Relaxed structures: Fm-3m LiF(100) on Fm-3m PbS(100)

9 cells of LiF(100) on 4 of PbS(100), with [01-1] along [011]; the film is strained by −0.1% and −0.1% in the plane and +0.3% along its normal. The learned potential PET-MAD placed the film on the substrate, for up to three pairs of terminations. DFT then relaxed up to 6 Å on each side of the interface, with the rest of the substrate held and the rest of the film rigid, and the same atoms of each slab alone.

The interface (81 F, 81 Li, 32 Pb and 32 S atoms), relaxed in r2SCAN+rVV10:
226
Lattice="8.4066 0 0 0 8.4066 0 0 0 53.76" pbc="T T F"
Pb 2.106 2.104 7.037
Pb 6.309 2.104 7.037
Pb 2.106 6.307 7.037
Pb 6.309 6.307 7.037
S 0.006 0.008 7.083
S 4.209 0.008 7.083
S 0.006 4.211 7.083
S 4.209 4.211 7.083
S 2.107 2.099 9.814
S 6.31 2.099 9.814
S 2.107 6.302 9.814
S 6.31 6.302 9.814
Pb 0.003 4.201 9.858
Pb 4.206 4.201 9.858
Pb 0.003 8.404 9.858
Pb 4.206 8.404 9.858
S 0 0 12.967
S 4.203 0 12.967
Pb 2.102 2.102 12.967
Pb 6.305 2.102 12.967
S 0 4.203 12.967
S 4.203 4.203 12.967
Pb 2.102 6.305 12.967
Pb 6.305 6.305 12.967
Pb 0 0 15.939
Pb 4.203 0 15.939
S 2.102 2.102 15.939
S 6.305 2.102 15.939
Pb 0 4.203 15.939
Pb 4.203 4.203 15.939
S 2.102 6.305 15.939
S 6.305 6.305 15.939
S 0 0 18.911
S 4.203 0 18.911
Pb 2.102 2.102 18.911
Pb 6.305 2.102 18.911
S 0 4.203 18.911
S 4.203 4.203 18.911
Pb 2.102 6.305 18.911
Pb 6.305 6.305 18.911
Pb 0 0 21.883
Pb 4.203 0 21.883
S 2.102 2.102 21.883
S 6.305 2.102 21.883
Pb 0 4.203 21.883
Pb 4.203 4.203 21.883
S 2.102 6.305 21.883
S 6.305 6.305 21.883
Pb 2.095 2.1 24.95
S 8.399 4.197 24.935
S 8.398 0.003 25.002
Pb 6.3 2.102 24.952
S 4.197 4.207 25.001
Pb 2.092 6.3 24.95
Pb 6.303 6.298 24.951
S 4.197 8.401 25.044
S 2.101 2.116 27.746
Pb 8.402 4.204 27.742
S 2.069 6.302 27.749
Pb 4.204 0.006 27.787
S 6.288 2.114 27.751
Pb 4.197 4.188 27.778
S 6.321 6.303 27.752
Pb 8.397 8.381 27.779
F 8.336 4.24 30.594
F 8.336 1.415 30.729
Li 1.373 2.792 30.715
Li 6.887 2.792 30.697
F 2.753 4.237 30.728
F 5.504 4.237 30.716
Li 1.374 5.684 30.703
Li 6.887 5.686 30.682
F 8.335 7.071 30.716
F 5.5 1.411 30.846
F 5.501 7.07 30.838
Li 1.361 0.039 30.877
Li 6.899 0.039 30.865
F 2.754 1.41 30.858
Li 4.124 2.804 30.876
Li 4.125 5.673 30.866
F 2.753 7.071 30.851
Li 4.125 0.037 30.977
F 6.939 2.849 32.746
Li 8.329 4.241 32.728
F 1.317 5.633 32.748
F 6.939 5.633 32.743
F 1.313 0.036 32.804
F 6.942 0.036 32.798
Li 2.716 1.448 32.814
Li 5.54 1.448 32.807
Li 8.33 1.455 32.758
F 1.317 2.849 32.752
F 4.13 2.852 32.803
Li 2.711 4.241 32.761
Li 5.547 4.241 32.755
F 4.13 5.63 32.798
Li 2.715 7.031 32.809
Li 5.54 7.03 32.803
Li 8.329 7.025 32.759
F 4.129 0.036 32.858
Li 1.315 0.037 34.781
Li 4.127 0.037 34.794
Li 6.936 0.037 34.78
F 2.719 1.446 34.785
F 5.537 1.446 34.783
F 8.33 1.446 34.774
Li 1.317 2.845 34.777
Li 4.127 2.849 34.781
Li 6.934 2.845 34.777
F 2.719 4.241 34.774
F 5.537 4.241 34.773
F 8.33 4.241 34.767
Li 1.318 5.636 34.778
Li 4.128 5.635 34.78
Li 6.934 5.635 34.777
F 2.719 7.035 34.784
F 5.537 7.035 34.783
F 8.33 7.035 34.774
F 1.325 0.037 36.772
F 4.127 0.037 36.772
F 6.929 0.037 36.772
Li 2.726 1.439 36.772
Li 5.528 1.439 36.772
Li 8.33 1.439 36.772
F 1.325 2.84 36.772
F 4.127 2.84 36.772
F 6.929 2.84 36.772
Li 2.726 4.241 36.772
Li 5.528 4.241 36.772
Li 8.33 4.241 36.772
F 1.325 5.642 36.772
F 4.127 5.642 36.772
F 6.929 5.642 36.772
Li 2.726 7.043 36.772
Li 5.528 7.043 36.772
Li 8.33 7.043 36.772
Li 1.325 0.037 38.761
Li 4.127 0.037 38.761
Li 6.929 0.037 38.761
F 2.726 1.439 38.761
F 5.528 1.439 38.761
F 8.33 1.439 38.761
Li 1.325 2.84 38.761
Li 4.127 2.84 38.761
Li 6.929 2.84 38.761
F 2.726 4.241 38.761
F 5.528 4.241 38.761
F 8.33 4.241 38.761
Li 1.325 5.642 38.761
Li 4.127 5.642 38.761
Li 6.929 5.642 38.761
F 2.726 7.043 38.761
F 5.528 7.043 38.761
F 8.33 7.043 38.761
F 1.325 0.037 40.749
F 4.127 0.037 40.749
F 6.929 0.037 40.749
Li 2.726 1.439 40.749
Li 5.528 1.439 40.749
Li 8.33 1.439 40.749
F 1.325 2.84 40.749
F 4.127 2.84 40.749
F 6.929 2.84 40.749
Li 2.726 4.241 40.749
Li 5.528 4.241 40.749
Li 8.33 4.241 40.749
F 1.325 5.642 40.749
F 4.127 5.642 40.749
F 6.929 5.642 40.749
Li 2.726 7.043 40.749
Li 5.528 7.043 40.749
Li 8.33 7.043 40.749
Li 1.325 0.037 42.738
Li 4.127 0.037 42.738
Li 6.929 0.037 42.738
F 2.726 1.439 42.738
F 5.528 1.439 42.738
F 8.33 1.439 42.738
Li 1.325 2.84 42.738
Li 4.127 2.84 42.738
Li 6.929 2.84 42.738
F 2.726 4.241 42.738
F 5.528 4.241 42.738
F 8.33 4.241 42.738
Li 1.325 5.642 42.738
Li 4.127 5.642 42.738
Li 6.929 5.642 42.738
F 2.726 7.043 42.738
F 5.528 7.043 42.738
F 8.33 7.043 42.738
F 1.327 0.037 44.729
F 4.13 0.037 44.729
F 6.932 0.037 44.729
Li 2.73 1.44 44.739
Li 5.532 1.44 44.739
Li 8.334 1.44 44.739
F 1.327 2.839 44.729
F 4.13 2.839 44.729
F 6.932 2.839 44.729
Li 2.73 4.242 44.739
Li 5.532 4.242 44.739
Li 8.334 4.242 44.739
F 1.327 5.641 44.729
F 4.13 5.641 44.729
F 6.932 5.641 44.729
Li 2.73 7.044 44.739
Li 5.532 7.044 44.739
Li 8.334 7.044 44.739
Li 1.326 0.035 46.674
Li 4.129 0.035 46.674
Li 6.931 0.035 46.674
Li 1.326 2.838 46.674
Li 4.129 2.838 46.674
Li 6.931 2.838 46.674
Li 1.326 5.64 46.674
Li 4.129 5.64 46.674
Li 6.931 5.64 46.674
F 2.731 1.438 46.756
F 5.533 1.438 46.756
F 8.335 1.438 46.756
F 2.731 4.24 46.756
F 5.533 4.24 46.756
F 8.335 4.24 46.756
F 2.731 7.043 46.756
F 5.533 7.043 46.756
F 8.335 7.043 46.756

The strained slab of Fm-3m LiF(100) alone (81 F and 81 Li atoms), relaxed in r2SCAN+rVV10:
162
Lattice="8.4066 0 0 0 8.4066 0 0 0 30.24" pbc="T T F"
F 2.725 1.438 7.139
F 5.528 1.438 7.139
F 8.33 1.438 7.139
F 2.726 4.24 7.139
F 5.528 4.24 7.139
F 8.33 4.24 7.139
F 2.725 7.043 7.139
F 5.528 7.043 7.139
F 8.33 7.042 7.139
Li 1.323 0.036 7.198
Li 4.125 0.037 7.199
Li 6.927 0.036 7.198
Li 1.323 2.837 7.198
Li 4.126 2.839 7.198
Li 6.928 2.838 7.199
Li 1.323 5.64 7.199
Li 4.125 5.642 7.198
Li 6.928 5.64 7.198
Li 2.723 1.438 9.142
Li 5.526 1.438 9.141
Li 8.328 1.439 9.14
Li 2.723 4.24 9.139
Li 5.526 4.24 9.138
Li 8.328 4.241 9.14
Li 2.723 7.042 9.141
Li 5.526 7.042 9.139
Li 8.328 7.042 9.14
F 1.324 0.037 9.152
F 4.126 0.037 9.152
F 6.928 0.037 9.152
F 1.324 2.839 9.152
F 4.126 2.839 9.152
F 6.928 2.839 9.152
F 1.324 5.642 9.152
F 4.126 5.642 9.152
F 6.929 5.642 9.152
Li 1.322 0.037 11.141
Li 4.125 0.037 11.141
Li 6.926 0.037 11.141
F 2.724 1.439 11.141
F 5.527 1.439 11.141
F 8.329 1.439 11.141
Li 1.321 2.84 11.142
Li 4.124 2.84 11.142
Li 6.926 2.84 11.142
F 2.724 4.241 11.141
F 5.527 4.241 11.141
F 8.329 4.241 11.142
Li 1.322 5.641 11.142
Li 4.124 5.642 11.141
Li 6.925 5.641 11.142
F 2.724 7.043 11.141
F 5.527 7.043 11.141
F 8.329 7.043 11.141
F 1.322 0.038 13.134
F 4.124 0.038 13.134
F 6.926 0.038 13.134
Li 2.723 1.44 13.134
Li 5.525 1.44 13.134
Li 8.328 1.44 13.134
F 1.322 2.841 13.134
F 4.124 2.841 13.134
F 6.926 2.841 13.134
Li 2.723 4.242 13.134
Li 5.525 4.242 13.134
Li 8.328 4.242 13.134
F 1.322 5.643 13.134
F 4.124 5.643 13.134
F 6.926 5.643 13.134
Li 2.723 7.044 13.134
Li 5.525 7.044 13.134
Li 8.328 7.044 13.134
Li 1.322 0.038 15.122
Li 4.124 0.038 15.122
Li 6.926 0.038 15.122
F 2.723 1.44 15.122
F 5.525 1.44 15.122
F 8.328 1.44 15.122
Li 1.322 2.841 15.122
Li 4.124 2.841 15.122
Li 6.926 2.841 15.122
F 2.723 4.242 15.122
F 5.525 4.242 15.122
F 8.328 4.242 15.122
Li 1.322 5.643 15.122
Li 4.124 5.643 15.122
Li 6.926 5.643 15.122
F 2.723 7.044 15.122
F 5.525 7.044 15.122
F 8.328 7.044 15.122
F 1.322 0.038 17.111
F 4.124 0.038 17.111
F 6.926 0.038 17.111
Li 2.723 1.44 17.111
Li 5.525 1.44 17.111
Li 8.328 1.44 17.111
F 1.322 2.841 17.111
F 4.124 2.841 17.111
F 6.926 2.841 17.111
Li 2.723 4.242 17.111
Li 5.525 4.242 17.111
Li 8.328 4.242 17.111
F 1.322 5.643 17.111
F 4.124 5.643 17.111
F 6.926 5.643 17.111
Li 2.723 7.044 17.111
Li 5.525 7.044 17.111
Li 8.328 7.044 17.111
Li 1.322 0.038 19.1
Li 4.124 0.038 19.1
Li 6.926 0.038 19.1
F 2.723 1.44 19.1
F 5.525 1.44 19.1
F 8.328 1.44 19.1
Li 1.322 2.841 19.1
Li 4.124 2.841 19.1
Li 6.926 2.841 19.1
F 2.723 4.242 19.1
F 5.525 4.242 19.1
F 8.328 4.242 19.1
Li 1.322 5.643 19.1
Li 4.124 5.643 19.1
Li 6.926 5.643 19.1
F 2.723 7.044 19.1
F 5.525 7.044 19.1
F 8.328 7.044 19.1
F 1.325 0.038 21.09
F 4.127 0.038 21.09
F 6.929 0.038 21.09
Li 2.727 1.441 21.101
Li 5.529 1.441 21.101
Li 8.332 1.441 21.101
F 1.325 2.84 21.09
F 4.127 2.84 21.09
F 6.929 2.84 21.09
Li 2.727 4.243 21.101
Li 5.529 4.243 21.101
Li 8.332 4.243 21.101
F 1.325 5.642 21.09
F 4.127 5.642 21.09
F 6.929 5.642 21.09
Li 2.727 7.045 21.101
Li 5.529 7.045 21.101
Li 8.332 7.045 21.101
Li 1.324 0.036 23.036
Li 4.126 0.036 23.036
Li 6.928 0.036 23.036
Li 1.324 2.839 23.036
Li 4.126 2.839 23.036
Li 6.928 2.839 23.036
Li 1.324 5.641 23.036
Li 4.126 5.641 23.036
Li 6.928 5.641 23.036
F 2.728 1.439 23.118
F 5.53 1.439 23.118
F 8.332 1.439 23.118
F 2.728 4.241 23.118
F 5.53 4.241 23.118
F 8.332 4.241 23.118
F 2.728 7.044 23.118
F 5.53 7.044 23.118
F 8.332 7.044 23.118
